Relaxed structures from a DFT study of the etch step HF(g) → F (on 1 Si) + H (on 1 Si) (HF breaking its H-F bond) on bare NiSi(010), in the setting Pnma, whose b is the shortest axis

They can include metastable forms and reference structures, such as a clean host or a free molecule. Learned potentials proposed many of the starting structures, and made any amorphous part.

A slab (FHNi40Si40), relaxed in r2SCAN+rVV10 with the first 32 atoms held:
82
Lattice="10.1792 0 0 0 11.0949 0 0 0 22.5" pbc="T T F"
Si 4.181 0.468 6
Si 9.271 0.468 6
Si 1.636 2.305 6
Si 6.726 2.305 6
Ni 5.048 3.819 6
Ni 10.138 3.819 6
Ni 2.503 4.502 6
Ni 7.593 4.502 6
Si 4.181 6.016 6
Si 9.271 6.016 6
Si 1.636 7.853 6
Si 6.726 7.853 6
Ni 5.048 9.367 6
Ni 10.138 9.367 6
Ni 2.503 10.049 6
Ni 7.593 10.049 6
Ni 2.586 1.045 7.674
Ni 7.676 1.045 7.674
Ni 0.041 1.728 7.674
Ni 5.131 1.728 7.674
Si 3.453 3.242 7.674
Si 8.543 3.242 7.674
Si 0.908 5.079 7.674
Si 5.998 5.079 7.674
Ni 2.586 6.593 7.674
Ni 7.676 6.593 7.674
Ni 0.041 7.276 7.674
Ni 5.131 7.276 7.674
Si 3.453 8.79 7.674
Si 8.543 8.79 7.674
Si 0.908 10.626 7.674
Si 5.998 10.626 7.674
Si 4.173 5.847 9.194
Si 9.273 5.854 9.199
Si 1.631 8.015 9.196
Si 6.73 8.023 9.194
Ni 10.104 9.459 9.339
Si 4.164 0.563 9.418
Si 9.257 0.57 9.429
Si 1.612 2.201 9.42
Si 6.72 2.203 9.426
Ni 5.036 3.721 9.359
Ni 10.118 3.727 9.36
Ni 2.463 4.397 9.369
Ni 7.568 4.405 9.363
Ni 5.019 9.466 9.361
Ni 2.48 10.142 9.378
Ni 7.576 10.146 9.353
Ni 2.567 6.596 10.629
Ni 7.676 6.622 10.63
Ni 0.034 7.262 10.638
Ni 5.128 7.263 10.616
Si 0.844 5.146 10.947
Si 5.968 5.168 10.898
Si 3.421 8.698 10.905
Si 8.527 8.738 10.916
Si 3.522 3.316 11.148
Ni 2.537 1.086 11.234
Ni 7.65 1.102 11.249
Ni 5.095 1.665 11.236
Si 8.612 3.332 11.174
Si 0.892 10.545 11.166
Si 6.066 10.547 11.167
Ni 0.002 1.664 11.259
Si 1.61 2.784 12.549
Ni 2.481 4.927 12.496
Ni 7.547 4.949 12.498
Ni 5.015 8.926 12.502
Si 6.673 2.776 12.579
Ni 4.978 4.207 12.607
Si 4.264 6.429 12.576
Si 9.336 6.444 12.592
Si 1.722 7.46 12.578
Si 6.819 7.464 12.586
Ni 10.091 8.92 12.551
Ni 2.415 9.689 12.578
Ni 7.535 9.685 12.623
Si 4.131 11.09 12.583
Si 9.242 0.035 12.742
Ni 10.055 4.208 12.698
H 9.42 2.208 14.339
F 9.442 3.086 14.677

A slab (FHNi40Si40), relaxed in r2SCAN+rVV10 with the first 32 atoms held:
82
Lattice="10.1792 0 0 0 11.0949 0 0 0 22.5" pbc="T T F"
Si 4.181 0.468 6
Si 9.271 0.468 6
Si 1.636 2.305 6
Si 6.726 2.305 6
Ni 5.048 3.819 6
Ni 10.138 3.819 6
Ni 2.503 4.502 6
Ni 7.593 4.502 6
Si 4.181 6.016 6
Si 9.271 6.016 6
Si 1.636 7.853 6
Si 6.726 7.853 6
Ni 5.048 9.367 6
Ni 10.138 9.367 6
Ni 2.503 10.049 6
Ni 7.593 10.049 6
Ni 2.586 1.045 7.674
Ni 7.676 1.045 7.674
Ni 0.041 1.728 7.674
Ni 5.131 1.728 7.674
Si 3.453 3.242 7.674
Si 8.543 3.242 7.674
Si 0.908 5.079 7.674
Si 5.998 5.079 7.674
Ni 2.586 6.593 7.674
Ni 7.676 6.593 7.674
Ni 0.041 7.276 7.674
Ni 5.131 7.276 7.674
Si 3.453 8.79 7.674
Si 8.543 8.79 7.674
Si 0.908 10.626 7.674
Si 5.998 10.626 7.674
Si 9.27 5.849 9.193
Si 4.181 5.851 9.194
Si 1.637 8.02 9.195
Si 6.718 8.021 9.195
Ni 2.473 4.405 9.35
Si 4.16 0.572 9.423
Si 9.259 0.572 9.427
Si 1.62 2.202 9.423
Si 6.713 2.201 9.426
Ni 5.032 3.723 9.368
Ni 10.119 3.722 9.365
Ni 7.563 4.401 9.358
Ni 5.009 9.472 9.371
Ni 10.111 9.467 9.361
Ni 2.484 10.145 9.36
Ni 7.576 10.147 9.356
Ni 2.58 6.608 10.626
Ni 7.671 6.608 10.624
Ni 0.035 7.26 10.626
Ni 5.112 7.27 10.63
Si 0.881 5.154 10.906
Si 5.965 5.166 10.906
Si 3.39 8.724 10.944
Si 8.506 8.714 10.902
Ni 2.547 1.108 11.248
Ni 5.09 1.674 11.246
Si 3.487 3.325 11.16
Si 8.587 3.312 11.163
Si 0.978 10.53 11.178
Si 6.064 10.544 11.16
Ni 7.641 1.101 11.255
Ni 0.006 1.662 11.26
Ni 2.464 4.943 12.522
Ni 7.555 4.941 12.509
Ni 5.019 8.934 12.506
Ni 10.093 8.92 12.508
Si 1.591 2.768 12.626
Si 6.678 2.773 12.612
Ni 4.972 4.195 12.602
Ni 10.064 4.191 12.606
Si 4.266 6.418 12.584
Si 9.353 6.413 12.579
Si 1.698 7.412 12.58
Si 6.806 7.441 12.58
Ni 7.524 9.661 12.62
Si 4.139 11.083 12.569
Si 9.227 11.091 12.624
Ni 2.426 9.642 12.703
H 0.775 10.222 14.468
F 1.665 10.311 14.774
